Relaxed structures from a DFT study of these cases:
- (diisopropylamino)silane adsorbed on amorphous SiO2 with 4.1 OH per nm²
- the reaction O-H* + SiH3(NiPr2) → O-SiH3* + HNiPr2 (SiH3(NiPr2) = (diisopropylamino)silane) on amorphous SiO2 with 4.1 OH per nm²
- the reaction O-H* + SiH3(NiPr2) → O-SiH2(NiPr2)* + H2 (SiH3(NiPr2) = (diisopropylamino)silane) on amorphous SiO2 with 4.1 OH per nm²

They can include metastable forms and reference structures, such as a clean host or a free molecule. Learned potentials proposed many of the starting structures, and made any amorphous part.

A slab (C6H29NO60Si30), relaxed in r2SCAN+rVV10 with the first 34 atoms held:
126
Lattice="12.0481 0 0 -0.1842 12.0409 0 0 0 32.5" pbc="T T F"
H 6.495 8.504 6
H 1.397 2.37 6.221
H 5.891 4.253 6.189
H 11.44 11.547 6.236
O 0.269 11.59 6.618
O 0.771 2.226 6.933
O 8.161 3.645 7.092
H 10.634 4.226 7.212
Si 6.606 3.958 7.436
Si 6.571 8.685 7.449
Si 0.771 0.764 7.654
O 7.192 10.182 7.744
H 2.94 4.14 7.884
Si 9.444 3.98 8.027
O 5.941 2.668 8.148
O 7.549 7.546 8.092
O 5.076 8.57 8.086
O 2.237 0.405 8.21
O 6.488 5.182 8.481
O 9.145 0.083 8.704
O 11.695 0.874 8.784
O 9.067 5.368 8.81
O 3.884 10.753 8.875
O 9.703 2.679 8.951
Si 7.654 6.183 8.968
Si 7.948 10.878 9
Si 3.326 0.06 9.346
Si 10.2 1.178 9.301
Si 4.285 9.267 9.312
O 8.806 9.659 9.647
O 2.968 8.441 9.835
O 6.863 11.426 10.101
O 5.329 9.28 10.562
O 2.308 11.819 10.685
Si 3.013 4.293 9.329
O 3.014 5.889 9.459
O 4.473 1.162 9.661
Si 5.366 2.514 9.669
O 4.379 3.742 9.991
O 1.797 3.591 10.145
O 7.314 6.421 10.533
Si 2.853 7.02 10.569
O 6.532 2.626 10.807
O 10.353 1.097 10.903
Si 9.194 9.467 11.214
O 1.407 6.797 11.269
O 10.681 9.988 11.492
O 11.727 3.276 11.563
O 4.135 7.028 11.576
Si 1.295 3.313 11.662
O 8.994 7.955 11.714
Si 7.107 11.49 11.705
O 9.044 3.176 11.797
Si 10.454 2.357 11.926
Si 4.96 8.4 11.911
O 7.969 0.86 12.027
Si 7.607 2.432 12.01
Si 7.65 7.076 11.966
Si 2.006 0.282 12.139
O 8.176 10.357 12.105
O 1.95 1.917 12.206
O 0.329 11.785 12.368
O 6.404 7.994 12.497
O 1.699 4.581 12.625
Si 1.173 6.127 12.732
O 5.867 11.329 12.732
O 3.966 9.261 12.845
Si 11.43 10.565 12.8
O 7.931 6.029 13.156
O 11.711 6.166 13.32
O 0.246 9.313 13.343
O 2.758 11.627 13.272
O 10.734 1.811 13.416
O 7.109 2.745 13.518
O 1.972 7.167 13.711
O 10.363 11.201 13.871
Si 3.366 10.277 13.954
Si 1.175 8.447 14.358
H 7.985 10.352 14.431
Si 5.949 11.275 14.384
Si 10.287 0.673 14.464
H 2.441 2.807 14.619
Si 8.271 6.413 14.714
O 9.709 7.186 14.708
O 8.728 0.919 14.785
Si 11.201 6.59 14.832
Si 7.374 1.844 14.872
O 2.282 9.495 14.882
O 7.127 10.254 14.86
O 4.566 10.675 14.94
O 6.214 0.724 14.971
H 0.743 3.108 15.01
H 7.007 8.235 15.16
C 1.739 2.977 15.435
O 7.126 7.305 15.4
O 0.15 7.763 15.413
H 2.213 5.048 15.52
O 8.459 5.049 15.584
O 11.203 0.883 15.787
O 11.17 5.313 15.81
H 4.298 3.906 15.879
H 9.39 4.908 15.851
H 1.727 2.077 16.051
H 7.629 3.68 16.056
O 7.317 2.759 16.177
C 2.193 4.199 16.215
H -0.044 5.056 16.38
H 11.065 0.281 16.52
C 3.622 4.023 16.729
H 2.447 6.876 17.183
H 0.048 2.866 17.281
N 1.19 4.605 17.262
H 3.966 4.893 17.293
H 3.733 3.142 17.359
C 0.524 3.51 18.027
Si 1.62 6.085 18.12
H 2.165 2.084 18.26
H 10.796 4.735 18.34
H 0.393 6.835 18.466
C 1.471 2.66 18.87
C 11.467 4.088 18.905
H 10.878 3.273 19.327
H 2.389 5.838 19.368
H 0.891 1.954 19.468
H 2.052 3.282 19.555
H 11.876 4.66 19.743

A slab (C6H29NO60Si30), relaxed in r2SCAN+rVV10 with the first 34 atoms held:
126
Lattice="12.0481 0 0 -0.1842 12.0409 0 0 0 32.5" pbc="T T F"
H 6.495 8.504 6
H 1.397 2.37 6.221
H 5.891 4.253 6.189
H 11.44 11.547 6.236
O 0.269 11.59 6.618
O 0.771 2.226 6.933
O 8.161 3.645 7.092
H 10.634 4.226 7.212
Si 6.606 3.958 7.436
Si 6.571 8.685 7.449
Si 0.771 0.764 7.654
O 7.192 10.182 7.744
H 2.94 4.14 7.884
Si 9.444 3.98 8.027
O 5.941 2.668 8.148
O 7.549 7.546 8.092
O 5.076 8.57 8.086
O 2.237 0.405 8.21
O 6.488 5.182 8.481
O 9.145 0.083 8.704
O 11.695 0.874 8.784
O 9.067 5.368 8.81
O 3.884 10.753 8.875
O 9.703 2.679 8.951
Si 7.654 6.183 8.968
Si 7.948 10.878 9
Si 3.326 0.06 9.346
Si 10.2 1.178 9.301
Si 4.285 9.267 9.312
O 8.806 9.659 9.647
O 2.968 8.441 9.835
O 6.863 11.426 10.101
O 5.329 9.28 10.562
O 2.308 11.819 10.685
Si 3.015 4.292 9.329
O 3.012 5.888 9.459
O 4.472 1.164 9.661
Si 5.366 2.515 9.669
O 4.384 3.746 9.991
O 1.805 3.586 10.149
O 7.322 6.417 10.536
Si 2.847 7.019 10.568
O 6.532 2.624 10.807
O 10.349 1.09 10.903
Si 9.198 9.473 11.214
O 1.394 6.787 11.259
O 10.685 9.994 11.494
O 11.734 3.265 11.559
O 4.127 7.029 11.578
Si 1.301 3.307 11.666
O 9 7.96 11.716
Si 7.107 11.49 11.705
O 9.049 3.178 11.779
Si 10.455 2.353 11.921
Si 4.959 8.4 11.911
O 7.96 0.862 12.044
Si 7.613 2.437 12.006
Si 7.655 7.081 11.965
Si 2.015 0.283 12.143
O 8.181 10.363 12.103
O 1.963 1.919 12.22
O 0.337 11.79 12.37
O 6.404 7.992 12.49
O 1.692 4.58 12.628
Si 1.167 6.127 12.727
O 5.863 11.32 12.725
Si 11.43 10.578 12.804
O 3.975 9.253 12.859
O 7.938 6.047 13.169
O 11.709 6.135 13.344
O 2.771 11.617 13.262
O 10.719 1.817 13.414
O 0.231 9.32 13.36
O 7.135 2.773 13.516
O 1.957 7.184 13.69
H 4.552 5.32 13.95
O 10.366 11.222 13.865
Si 3.371 10.276 13.961
H 4.189 3.595 14.144
Si 1.17 8.456 14.364
Si 5.95 11.282 14.376
Si 10.293 0.679 14.481
H 8.014 10.413 14.505
C 4.424 4.517 14.681
Si 8.237 6.459 14.727
O 8.744 0.957 14.826
Si 11.191 6.603 14.834
O 9.699 7.192 14.752
O 6.222 0.741 14.934
Si 7.379 1.864 14.865
O 2.285 9.493 14.885
O 7.13 10.272 14.866
O 4.571 10.685 14.943
H 2.402 5.029 15.109
H 7.016 8.326 15.145
H 5.38 4.378 15.191
H 2.128 1.456 15.397
H 0.777 3.411 15.398
O 7.1 7.386 15.37
O 0.152 7.751 15.415
O 8.363 5.108 15.63
C 3.322 4.864 15.681
H 3.807 6.962 15.69
O 11.214 0.771 15.807
H 11.81 4.654 15.821
O 11.103 5.318 15.834
H 9.281 4.951 15.918
H 7.575 3.707 16.056
Si 1.771 2.646 16.218
O 7.306 2.772 16.178
C 3.635 6.164 16.415
H 10.889 1.251 16.57
N 3.017 3.752 16.597
H 4.606 1.546 16.657
H 4.544 6.078 17.013
H 2.811 6.455 17.07
H 4.969 3.911 17.302
H 1.089 2.161 17.447
C 4.328 1.918 17.642
C 4.042 3.416 17.608
H 3.459 1.356 17.999
H 5.152 1.706 18.326
C 3.647 3.925 18.992
H 3.473 5.001 18.984
H 2.728 3.437 19.325
H 4.431 3.706 19.72

A slab (C6H29NO60Si30), relaxed in r2SCAN+rVV10 with the first 34 atoms held:
126
Lattice="12.0481 0 0 -0.1842 12.0409 0 0 0 32.5" pbc="T T F"
H 6.495 8.504 6
H 1.397 2.37 6.221
H 5.891 4.253 6.189
H 11.44 11.547 6.236
O 0.269 11.59 6.618
O 0.771 2.226 6.933
O 8.161 3.645 7.092
H 10.634 4.226 7.212
Si 6.606 3.958 7.436
Si 6.571 8.685 7.449
Si 0.771 0.764 7.654
O 7.192 10.182 7.744
H 2.94 4.14 7.884
Si 9.444 3.98 8.027
O 5.941 2.668 8.148
O 7.549 7.546 8.092
O 5.076 8.57 8.086
O 2.237 0.405 8.21
O 6.488 5.182 8.481
O 9.145 0.083 8.704
O 11.695 0.874 8.784
O 9.067 5.368 8.81
O 3.884 10.753 8.875
O 9.703 2.679 8.951
Si 7.654 6.183 8.968
Si 7.948 10.878 9
Si 3.326 0.06 9.346
Si 10.2 1.178 9.301
Si 4.285 9.267 9.312
O 8.806 9.659 9.647
O 2.968 8.441 9.835
O 6.863 11.426 10.101
O 5.329 9.28 10.562
O 2.308 11.819 10.685
Si 3.017 4.293 9.328
O 3.014 5.889 9.458
O 4.472 1.164 9.661
Si 5.367 2.515 9.67
O 4.385 3.747 9.99
O 1.807 3.585 10.146
O 7.323 6.417 10.537
Si 2.847 7.019 10.568
O 6.529 2.625 10.811
O 10.354 1.094 10.902
Si 9.196 9.473 11.215
O 1.395 6.788 11.259
O 11.733 3.276 11.548
O 10.682 9.998 11.498
O 4.127 7.028 11.578
Si 1.301 3.309 11.662
O 9 7.96 11.715
Si 7.107 11.492 11.704
O 9.047 3.183 11.768
Si 10.455 2.364 11.912
Si 4.96 8.399 11.911
O 7.968 0.863 12.031
Si 7.615 2.437 12.006
Si 7.656 7.079 11.967
Si 2.012 0.283 12.142
O 8.177 10.361 12.104
O 1.956 1.918 12.216
O 0.334 11.789 12.372
O 6.404 7.99 12.491
O 1.696 4.58 12.624
Si 1.169 6.125 12.727
O 5.864 11.328 12.726
Si 11.429 10.576 12.808
O 3.975 9.253 12.859
O 7.942 6.046 13.171
O 11.711 6.133 13.344
O 2.768 11.615 13.26
O 10.723 1.831 13.405
O 0.23 9.318 13.361
O 7.15 2.761 13.521
O 1.959 7.183 13.687
H 4.612 5.306 13.932
O 10.37 11.219 13.88
Si 3.37 10.276 13.959
H 4.256 3.582 14.14
Si 1.172 8.453 14.362
Si 5.95 11.282 14.378
Si 10.306 0.696 14.467
H 8.007 10.407 14.489
C 4.483 4.51 14.67
Si 8.242 6.454 14.73
O 8.747 0.921 14.806
Si 11.195 6.596 14.837
O 9.704 7.189 14.754
O 6.229 0.737 14.945
Si 7.397 1.85 14.87
O 2.283 9.494 14.884
O 7.128 10.264 14.86
O 4.57 10.686 14.942
H 2.456 5.011 15.075
H 7.017 8.32 15.138
H 5.436 4.379 15.187
H 2.155 1.468 15.399
H 0.814 3.427 15.409
O 7.106 7.384 15.373
O 0.154 7.75 15.415
O 8.367 5.104 15.633
H 3.851 6.961 15.642
C 3.371 4.86 15.658
O 11.255 0.95 15.753
H 11.794 4.632 15.821
O 11.105 5.315 15.836
H 9.285 4.94 15.917
H 7.6 3.691 16.065
Si 1.806 2.66 16.225
O 7.335 2.755 16.183
C 3.668 6.173 16.376
H 11.152 0.411 16.539
N 3.065 3.761 16.586
H 4.682 1.573 16.712
H 4.566 6.1 16.993
H 2.832 6.472 17.011
H 5.001 3.952 17.325
H 1.157 2.173 17.467
C 4.074 3.451 17.619
C 4.378 1.958 17.685
H 3.507 1.392 18.031
H 5.188 1.769 18.391
C 3.644 3.977 18.987
H 3.454 5.049 18.957
H 2.725 3.479 19.308
H 4.415 3.782 19.736

A slab (C6H29NO60Si30), relaxed in r2SCAN+rVV10 with the first 34 atoms held:
126
Lattice="12.0481 0 0 -0.1842 12.0409 0 0 0 32.5" pbc="T T F"
H 6.495 8.504 6
H 1.397 2.37 6.221
H 5.891 4.253 6.189
H 11.44 11.547 6.236
O 0.269 11.59 6.618
O 0.771 2.226 6.933
O 8.161 3.645 7.092
H 10.634 4.226 7.212
Si 6.606 3.958 7.436
Si 6.571 8.685 7.449
Si 0.771 0.764 7.654
O 7.192 10.182 7.744
H 2.94 4.14 7.884
Si 9.444 3.98 8.027
O 5.941 2.668 8.148
O 7.549 7.546 8.092
O 5.076 8.57 8.086
O 2.237 0.405 8.21
O 6.488 5.182 8.481
O 9.145 0.083 8.704
O 11.695 0.874 8.784
O 9.067 5.368 8.81
O 3.884 10.753 8.875
O 9.703 2.679 8.951
Si 7.654 6.183 8.968
Si 7.948 10.878 9
Si 3.326 0.06 9.346
Si 10.2 1.178 9.301
Si 4.285 9.267 9.312
O 8.806 9.659 9.647
O 2.968 8.441 9.835
O 6.863 11.426 10.101
O 5.329 9.28 10.562
O 2.308 11.819 10.685
Si 3.01 4.294 9.33
O 3.012 5.89 9.461
O 4.473 1.162 9.661
Si 5.365 2.515 9.669
O 4.377 3.742 9.99
O 1.795 3.593 10.147
O 7.317 6.42 10.534
Si 2.851 7.021 10.572
O 6.531 2.627 10.804
O 10.35 1.094 10.903
Si 9.197 9.47 11.214
O 1.405 6.794 11.274
O 10.685 9.989 11.49
O 11.728 3.269 11.57
O 4.134 7.029 11.578
Si 1.296 3.313 11.665
O 8.996 7.958 11.715
Si 7.107 11.49 11.705
O 9.044 3.176 11.793
Si 10.451 2.351 11.929
Si 4.961 8.402 11.912
O 7.962 0.863 12.035
Si 7.606 2.435 12.008
Si 7.653 7.078 11.966
Si 2.011 0.283 12.139
O 8.181 10.362 12.104
O 1.957 1.918 12.208
O 0.333 11.788 12.366
O 6.405 7.994 12.496
O 1.7 4.578 12.632
Si 1.175 6.126 12.739
O 5.868 11.324 12.732
O 3.968 9.263 12.846
Si 11.435 10.567 12.798
O 7.936 6.034 13.159
O 11.715 6.154 13.339
O 0.253 9.314 13.337
O 2.764 11.63 13.27
O 10.721 1.802 13.418
O 7.105 2.759 13.514
O 1.973 7.17 13.714
O 10.371 11.203 13.866
Si 3.37 10.28 13.955
Si 1.179 8.455 14.359
Si 5.951 11.278 14.384
Si 10.281 0.659 14.475
H 8.003 10.38 14.49
H 2.32 2.709 14.639
Si 8.273 6.423 14.715
O 9.715 7.184 14.718
O 8.73 0.949 14.802
Si 11.209 6.598 14.846
Si 7.366 1.857 14.867
O 2.287 9.5 14.882
O 7.125 10.259 14.869
O 4.569 10.679 14.941
O 6.212 0.733 14.959
H 0.666 3.104 15.114
H 7.014 8.252 15.161
H 2.226 5.009 15.405
O 7.129 7.319 15.395
O 0.154 7.774 15.415
C 1.683 2.957 15.487
O 8.454 5.059 15.59
H 4.294 3.832 15.67
O 11.177 0.729 15.822
O 11.191 5.335 15.85
H 9.375 4.933 15.89
H 7.606 3.698 16.05
H 1.684 2.095 16.155
O 7.303 2.773 16.173
C 2.233 4.207 16.153
H -0.004 5.122 16.393
H 10.92 1.37 16.486
C 3.694 4.015 16.563
H 2.618 6.942 16.894
H 4.105 4.903 17.048
H 3.834 3.165 17.23
N 1.326 4.717 17.241
H 0.149 3.024 17.489
Si 1.861 6.242 17.952
C 0.708 3.706 18.142
H 2.313 2.234 18.327
H 0.689 7.046 18.358
H 11.046 5.005 18.518
C 1.701 2.879 18.954
C 11.748 4.378 19.068
H 2.735 6.05 19.139
H 2.364 3.525 19.532
H 11.183 3.615 19.604
H 1.157 2.24 19.653
H 0.199 4.996 19.819

A slab (C6H29NO60Si30), relaxed in r2SCAN+rVV10 with the first 34 atoms held:
126
Lattice="12.0481 0 0 -0.1842 12.0409 0 0 0 32.5" pbc="T T F"
H 6.495 8.504 6
H 1.397 2.37 6.221
H 5.891 4.253 6.189
H 11.44 11.547 6.236
O 0.269 11.59 6.618
O 0.771 2.226 6.933
O 8.161 3.645 7.092
H 10.634 4.226 7.212
Si 6.606 3.958 7.436
Si 6.571 8.685 7.449
Si 0.771 0.764 7.654
O 7.192 10.182 7.744
H 2.94 4.14 7.884
Si 9.444 3.98 8.027
O 5.941 2.668 8.148
O 7.549 7.546 8.092
O 5.076 8.57 8.086
O 2.237 0.405 8.21
O 6.488 5.182 8.481
O 9.145 0.083 8.704
O 11.695 0.874 8.784
O 9.067 5.368 8.81
O 3.884 10.753 8.875
O 9.703 2.679 8.951
Si 7.654 6.183 8.968
Si 7.948 10.878 9
Si 3.326 0.06 9.346
Si 10.2 1.178 9.301
Si 4.285 9.267 9.312
O 8.806 9.659 9.647
O 2.968 8.441 9.835
O 6.863 11.426 10.101
O 5.329 9.28 10.562
O 2.308 11.819 10.685
Si 3.01 4.288 9.329
O 3.008 5.884 9.459
O 4.473 1.162 9.66
Si 5.365 2.514 9.669
O 4.379 3.742 9.99
O 1.798 3.577 10.142
O 7.32 6.419 10.536
Si 2.85 7.019 10.565
O 6.532 2.623 10.803
O 10.348 1.093 10.903
Si 9.196 9.47 11.214
O 1.398 6.8 11.259
O 10.684 9.991 11.493
O 11.728 3.267 11.566
O 4.132 7.025 11.573
Si 1.297 3.307 11.662
O 8.998 7.958 11.717
Si 7.105 11.488 11.705
O 9.041 3.174 11.791
Si 10.45 2.352 11.928
Si 4.96 8.396 11.909
O 7.957 0.86 12.043
Si 7.603 2.434 12.011
Si 7.656 7.076 11.968
Si 2.009 0.281 12.141
O 8.178 10.359 12.103
O 1.953 1.915 12.218
O 0.333 11.783 12.373
O 6.404 7.986 12.496
O 1.703 4.585 12.61
Si 1.174 6.128 12.721
O 5.862 11.314 12.726
O 3.966 9.254 12.845
Si 11.423 10.572 12.806
O 7.947 6.035 13.163
O 11.718 6.148 13.33
O 2.763 11.622 13.27
O 10.718 1.807 13.417
O 0.229 9.316 13.36
O 7.1 2.763 13.513
O 1.967 7.176 13.694
O 10.352 11.212 13.865
Si 3.368 10.272 13.953
Si 1.172 8.452 14.358
Si 5.949 11.271 14.378
Si 10.274 0.669 14.479
H 8.006 10.384 14.489
Si 8.278 6.409 14.723
O 9.732 7.146 14.749
O 8.726 0.972 14.813
Si 11.23 6.571 14.846
O 6.206 0.726 14.947
Si 7.351 1.862 14.869
O 2.285 9.491 14.881
O 7.127 10.257 14.865
O 4.569 10.669 14.94
H 2.035 3.938 15.03
H 2.598 2.275 15.177
H 7.029 8.248 15.158
H 0.872 2.63 15.301
O 7.143 7.318 15.401
O 0.167 7.748 15.422
C 1.87 2.997 15.554
O 8.432 5.04 15.594
O 11.179 0.728 15.817
O 11.205 5.279 15.818
H 9.348 4.886 15.887
H 2.195 6.096 16.03
H 7.558 3.691 16.068
O 7.246 2.77 16.178
H -0.049 4.904 16.299
H 10.979 1.421 16.456
H 3.584 5.528 16.96
C 2.639 6.071 17.024
C 2.024 3.177 17.057
H 3.023 3.572 17.248
H 2.876 7.098 17.309
H 2.705 1.169 17.396
H 0.978 1.343 17.628
H 10.868 2.807 17.637
N 1.053 4.204 17.563
C 1.939 1.841 17.786
C 1.69 5.467 18.053
H 0.862 6.172 18.188
Si 11.716 3.684 18.49
H 10.948 4.907 18.813
H 2.104 1.954 18.858
H 3.189 4.54 19.319
C 2.392 5.283 19.396
H 11.994 2.939 19.743
H 2.843 6.221 19.722
H 1.696 4.957 20.172

A slab (C6H29NO60Si30), relaxed in r2SCAN+rVV10 with the first 34 atoms held:
126
Lattice="12.0481 0 0 -0.1842 12.0409 0 0 0 32.5" pbc="T T F"
H 6.495 8.504 6
H 1.397 2.37 6.221
H 5.891 4.253 6.189
H 11.44 11.547 6.236
O 0.269 11.59 6.618
O 0.771 2.226 6.933
O 8.161 3.645 7.092
H 10.634 4.226 7.212
Si 6.606 3.958 7.436
Si 6.571 8.685 7.449
Si 0.771 0.764 7.654
O 7.192 10.182 7.744
H 2.94 4.14 7.884
Si 9.444 3.98 8.027
O 5.941 2.668 8.148
O 7.549 7.546 8.092
O 5.076 8.57 8.086
O 2.237 0.405 8.21
O 6.488 5.182 8.481
O 9.145 0.083 8.704
O 11.695 0.874 8.784
O 9.067 5.368 8.81
O 3.884 10.753 8.875
O 9.703 2.679 8.951
Si 7.654 6.183 8.968
Si 7.948 10.878 9
Si 3.326 0.06 9.346
Si 10.2 1.178 9.301
Si 4.285 9.267 9.312
O 8.806 9.659 9.647
O 2.968 8.441 9.835
O 6.863 11.426 10.101
O 5.329 9.28 10.562
O 2.308 11.819 10.685
Si 3.015 4.295 9.33
O 3.012 5.891 9.459
O 4.472 1.164 9.661
Si 5.365 2.515 9.669
O 4.384 3.747 9.989
O 1.807 3.591 10.153
O 7.319 6.412 10.537
Si 2.851 7.019 10.571
O 6.532 2.623 10.805
O 10.354 1.095 10.902
Si 9.195 9.47 11.216
O 1.41 6.784 11.282
O 10.684 9.98 11.51
O 11.732 3.279 11.552
O 4.134 7.029 11.577
Si 1.299 3.307 11.668
O 8.996 7.956 11.71
Si 7.111 11.496 11.704
O 9.049 3.184 11.771
Si 10.456 2.362 11.915
Si 4.961 8.4 11.91
O 7.972 0.866 12.037
Si 7.616 2.439 12.001
Si 7.651 7.081 11.964
Si 2.006 0.275 12.141
O 8.178 10.362 12.102
O 1.944 1.908 12.21
O 0.332 11.774 12.371
O 6.407 8 12.487
O 1.702 4.568 12.643
Si 1.187 6.117 12.749
O 5.867 11.346 12.729
Si 11.43 10.563 12.818
O 3.982 9.255 12.862
O 7.924 6.061 13.182
O 2.76 11.607 13.261
O 10.725 1.824 13.405
O 11.726 6.135 13.355
O 0.238 9.311 13.38
O 7.138 2.772 13.511
O 1.976 7.171 13.716
O 10.368 11.217 13.878
Si 3.377 10.275 13.962
H 3.777 5.157 14.295
H 3.222 2.862 14.45
Si 1.186 8.447 14.38
Si 5.956 11.309 14.38
Si 10.318 0.685 14.477
H 8.037 10.487 14.54
H 5.101 6.243 14.741
Si 8.244 6.521 14.722
O 9.722 7.213 14.709
O 8.767 0.968 14.825
Si 11.201 6.607 14.839
Si 7.405 1.877 14.867
H 5.313 4.498 14.873
O 2.302 9.487 14.895
O 7.146 10.306 14.864
O 4.577 10.705 14.939
O 6.24 0.76 14.96
C 4.594 5.312 14.999
H 7.109 8.462 15.106
H 3.515 1.272 15.168
C 3.081 2.256 15.345
O 7.159 7.521 15.342
O 0.172 7.739 15.436
H 2.004 2.129 15.502
O 8.323 5.195 15.666
O 11.268 0.756 15.782
O 11.05 5.328 15.834
H 7.569 3.755 16.023
H 9.228 5.03 15.984
O 7.341 2.811 16.161
H 11.803 4.924 16.283
H 11.195 1.507 16.374
H 4.799 3.023 16.356
C 4.076 5.401 16.433
H 3.453 6.301 16.494
C 3.73 2.914 16.556
N 3.19 4.271 16.777
H 5.862 6.388 17.169
H 0.668 3.69 17.294
C 5.217 5.55 17.437
H 5.831 4.646 17.462
H 4.065 1.059 17.601
H 1.413 5.952 17.575
C 3.603 2.029 17.79
Si 1.826 4.537 17.757
H 2.554 1.84 18.045
H 4.823 5.717 18.442
H 4.091 2.483 18.655
H 1.924 4.258 19.216

A slab (H14O60Si30), relaxed in r2SCAN+rVV10 with the first 34 atoms held:
104
Lattice="12.0481 0 0 -0.1842 12.0409 0 0 0 32.5" pbc="T T F"
H 6.495 8.504 6
H 1.397 2.37 6.221
H 5.891 4.253 6.189
H 11.44 11.547 6.236
O 0.269 11.59 6.618
O 0.771 2.226 6.933
O 8.161 3.645 7.092
H 10.634 4.226 7.212
Si 6.606 3.958 7.436
Si 6.571 8.685 7.449
Si 0.771 0.764 7.654
O 7.192 10.182 7.744
H 2.94 4.14 7.884
Si 9.444 3.98 8.027
O 5.941 2.668 8.148
O 7.549 7.546 8.092
O 5.076 8.57 8.086
O 2.237 0.405 8.21
O 6.488 5.182 8.481
O 9.145 0.083 8.704
O 11.695 0.874 8.784
O 9.067 5.368 8.81
O 3.884 10.753 8.875
O 9.703 2.679 8.951
Si 7.654 6.183 8.968
Si 7.948 10.878 9
Si 3.326 0.06 9.346
Si 10.2 1.178 9.301
Si 4.285 9.267 9.312
O 8.806 9.659 9.647
O 2.968 8.441 9.835
O 6.863 11.426 10.101
O 5.329 9.28 10.562
O 2.308 11.819 10.685
Si 3.014 4.296 9.33
O 3.008 5.891 9.458
O 4.472 1.165 9.661
Si 5.363 2.516 9.669
O 4.387 3.751 9.987
O 1.811 3.583 10.153
O 7.313 6.424 10.53
Si 2.848 7.019 10.573
O 6.521 2.619 10.82
O 10.336 1.09 10.903
Si 9.202 9.468 11.213
O 1.407 6.783 11.28
O 11.73 3.269 11.538
O 10.686 9.99 11.499
O 4.138 7.025 11.571
Si 1.299 3.309 11.669
O 8.997 7.958 11.711
Si 7.105 11.482 11.703
O 9.038 3.178 11.766
Si 10.451 2.364 11.907
Si 4.96 8.398 11.91
Si 7.609 2.437 12.009
Si 7.653 7.079 11.962
Si 2.008 0.278 12.143
O 7.941 0.858 12.075
O 8.187 10.364 12.103
O 1.946 1.911 12.22
O 0.329 11.783 12.373
O 6.408 7.997 12.493
O 1.691 4.57 12.639
O 5.858 11.289 12.713
Si 1.171 6.119 12.75
Si 11.431 10.565 12.813
O 3.966 9.251 12.85
O 7.936 6.025 13.142
O 11.71 6.151 13.342
O 2.761 11.614 13.268
O 10.71 1.832 13.4
O 0.235 9.314 13.365
O 7.158 2.773 13.54
O 1.968 7.171 13.714
O 10.358 11.218 13.872
Si 3.358 10.264 13.958
Si 1.164 8.439 14.376
H 7.997 10.308 14.416
Si 5.954 11.23 14.359
Si 10.346 0.687 14.475
Si 8.264 6.396 14.708
O 9.701 7.16 14.733
Si 7.407 1.815 14.84
O 7.137 10.227 14.845
O 6.261 0.693 14.918
O 8.805 0.992 14.886
Si 11.199 6.57 14.859
O 2.279 9.487 14.888
O 4.569 10.67 14.937
H 7.012 8.226 15.176
O 7.113 7.288 15.387
O 0.144 7.746 15.424
O 8.514 5.043 15.558
O 11.333 0.768 15.749
H 7.848 4.353 15.699
O 11.256 5.293 15.847
H 10.373 4.924 16.005
H 11.523 1.627 16.132
O 7.264 2.768 16.14
Si 7.094 2.493 17.771
H 7.294 1.051 18.038
H 5.743 2.923 18.183
H 8.128 3.299 18.455

A slab (H14O60Si30), relaxed in r2SCAN+rVV10 with the first 34 atoms held:
104
Lattice="12.0481 0 0 -0.1842 12.0409 0 0 0 32.5" pbc="T T F"
H 6.495 8.504 6
H 1.397 2.37 6.221
H 5.891 4.253 6.189
H 11.44 11.547 6.236
O 0.269 11.59 6.618
O 0.771 2.226 6.933
O 8.161 3.645 7.092
H 10.634 4.226 7.212
Si 6.606 3.958 7.436
Si 6.571 8.685 7.449
Si 0.771 0.764 7.654
O 7.192 10.182 7.744
H 2.94 4.14 7.884
Si 9.444 3.98 8.027
O 5.941 2.668 8.148
O 7.549 7.546 8.092
O 5.076 8.57 8.086
O 2.237 0.405 8.21
O 6.488 5.182 8.481
O 9.145 0.083 8.704
O 11.695 0.874 8.784
O 9.067 5.368 8.81
O 3.884 10.753 8.875
O 9.703 2.679 8.951
Si 7.654 6.183 8.968
Si 7.948 10.878 9
Si 3.326 0.06 9.346
Si 10.2 1.178 9.301
Si 4.285 9.267 9.312
O 8.806 9.659 9.647
O 2.968 8.441 9.835
O 6.863 11.426 10.101
O 5.329 9.28 10.562
O 2.308 11.819 10.685
Si 3.015 4.297 9.33
O 3.013 5.893 9.457
O 4.472 1.164 9.661
Si 5.362 2.516 9.668
O 4.387 3.751 9.988
O 1.812 3.586 10.153
O 7.313 6.425 10.53
Si 2.849 7.019 10.573
O 6.523 2.616 10.816
O 10.337 1.092 10.903
Si 9.2 9.468 11.214
O 1.407 6.781 11.275
O 11.731 3.272 11.535
O 10.683 9.995 11.502
O 4.137 7.026 11.572
Si 1.3 3.312 11.668
O 8.997 7.957 11.712
Si 7.105 11.483 11.703
O 9.038 3.18 11.762
Si 10.453 2.368 11.905
Si 4.961 8.397 11.911
Si 7.611 2.437 12.004
Si 7.653 7.077 11.963
Si 2.007 0.279 12.142
O 7.944 0.858 12.074
O 8.184 10.362 12.103
O 1.947 1.913 12.219
O 0.328 11.787 12.374
O 6.408 7.994 12.495
O 1.691 4.572 12.64
Si 1.17 6.121 12.748
O 5.858 11.293 12.714
Si 11.425 10.573 12.817
O 3.969 9.253 12.852
O 7.937 6.019 13.14
O 11.71 6.152 13.339
O 2.761 11.615 13.267
O 10.711 1.84 13.399
O 0.227 9.322 13.372
O 7.152 2.775 13.531
O 1.964 7.177 13.709
O 10.351 11.23 13.872
Si 3.357 10.265 13.958
Si 1.16 8.443 14.376
H 7.996 10.305 14.422
Si 5.954 11.23 14.36
Si 10.342 0.699 14.478
Si 8.268 6.375 14.708
O 9.7 7.149 14.735
Si 7.4 1.825 14.836
O 7.134 10.225 14.848
O 6.261 0.693 14.921
O 8.805 1.018 14.893
Si 11.202 6.566 14.858
O 2.277 9.489 14.888
O 4.567 10.673 14.938
H 7.007 8.192 15.189
O 7.112 7.254 15.398
O 0.143 7.745 15.423
O 8.531 5.017 15.545
H 7.862 4.34 15.733
O 11.331 0.773 15.75
O 11.265 5.288 15.844
H 10.382 4.915 15.998
O 7.224 2.779 16.135
H 11.495 1.625 16.16
H 5.113 2.605 17.58
Si 6.587 2.535 17.652
H 7.019 1.21 18.148
H 7.124 3.616 18.504
